Relaxed structures: R-3m Bi(0001) on Fm-3m CdF2(111)

3 cells of Bi(0001) on 4 of CdF2(111), with [1-100] along [10-1]; the film is strained by −2.9% and −2.9% in the plane and +4.4% along its normal. The learned potential PET-MAD placed the film on the substrate, for up to three pairs of terminations. DFT then relaxed up to 6 Å on each side of the interface, with the rest of the substrate held and the rest of the film rigid, and the same atoms of each slab alone.

The interface (Bi18Cd24F48), relaxed in r2SCAN+rVV10:
90
Lattice="7.6063 0 0 -3.8031 6.5872 0 0 0 43.2" pbc="T T F"
F 0.002 0.004 6.653
F 3.805 0.004 6.653
F -1.9 3.297 6.653
F 1.903 3.297 6.653
Cd 1.905 1.1 7.431
Cd 5.708 1.1 7.431
Cd 0.004 4.394 7.431
Cd 3.807 4.394 7.431
F 0.002 2.197 8.227
F 3.805 2.197 8.227
F -1.899 5.491 8.227
F 1.904 5.491 8.227
F 1.903 1.099 9.771
F 5.706 1.099 9.771
F 0.001 4.393 9.771
F 3.804 4.393 9.771
Cd 0.001 2.196 10.533
Cd 3.804 2.196 10.533
Cd -1.901 5.489 10.533
Cd 1.902 5.489 10.533
F 0 0 11.316
F 3.803 0 11.316
F -1.902 3.293 11.316
F 1.901 3.293 11.316
F 0 2.196 12.855
F 3.803 2.196 12.855
F -1.902 5.489 12.855
F 1.902 5.489 12.855
Cd 0 0 13.631
Cd 3.803 0 13.631
Cd -1.902 3.294 13.631
Cd 1.902 3.294 13.631
F 1.902 1.098 14.408
F 5.705 1.098 14.408
F 0 4.391 14.408
F 3.803 4.391 14.408
F 0 0 15.96
F 3.803 0 15.96
F -1.902 3.294 15.96
F 1.902 3.294 15.96
Cd 1.902 1.098 16.737
Cd 5.705 1.098 16.737
Cd 0 4.391 16.737
Cd 3.803 4.391 16.737
F 0 2.196 17.513
F 3.803 2.196 17.513
F -1.902 5.489 17.513
F 1.902 5.489 17.513
F 1.901 1.103 19.064
F 5.699 1.097 19.065
F -0.001 4.392 19.07
F 3.806 4.39 19.064
Cd 0.005 2.198 19.827
Cd 3.802 2.196 19.842
Cd -1.905 5.484 19.829
Cd 1.896 5.495 19.829
F 3.782 0.01 20.622
F 7.604 0 20.601
F 1.919 3.308 20.622
F 5.704 3.274 20.62
F 0.043 2.2 22.148
F 3.802 2.194 22.208
F -1.923 5.456 22.153
F 1.874 5.529 22.154
Cd -0.002 0.003 22.903
Cd -1.895 3.305 22.938
Cd 1.886 3.297 22.94
Cd 0 6.577 22.943
F 1.913 0.994 23.746
F 5.795 1.172 23.745
F -0.006 4.392 23.746
F 3.699 4.432 23.735
Bi 1.207 2.35 26.236
Bi -2.457 4.381 26.24
Bi 1.129 6.544 26.237
Bi 7.564 0.033 27.76
Bi 3.76 2.228 27.871
Bi -0.038 4.423 28.056
Bi 2.491 0.044 30.53
Bi 6.299 2.228 30.53
Bi 2.504 4.433 30.53
Bi 5.032 0.038 32.195
Bi 1.229 2.234 32.195
Bi 5.032 4.43 32.195
Bi 7.563 0.036 34.815
Bi 3.76 2.232 34.815
Bi -0.043 4.427 34.815
Bi 2.494 0.037 36.481
Bi 6.297 2.233 36.481
Bi 2.494 4.428 36.481

The strained slab of R-3m Bi(0001) alone (Bi18), relaxed in r2SCAN+rVV10:
18
Lattice="7.6063 0 0 -3.8031 6.5872 0 0 0 24" pbc="T T F"
Bi 5.022 0.047 6.883
Bi 1.219 2.242 6.883
Bi 5.022 4.438 6.883
Bi 7.558 0.048 8.552
Bi 3.755 2.244 8.552
Bi -0.048 4.439 8.552
Bi 2.486 0.036 11.173
Bi 6.289 2.232 11.173
Bi 2.486 4.427 11.173
Bi 5.022 0.038 12.831
Bi 1.219 2.234 12.831
Bi 5.022 4.43 12.831
Bi 7.554 0.036 15.451
Bi 3.751 2.232 15.451
Bi -0.053 4.427 15.451
Bi 2.484 0.037 17.117
Bi 6.287 2.233 17.117
Bi 2.484 4.428 17.117
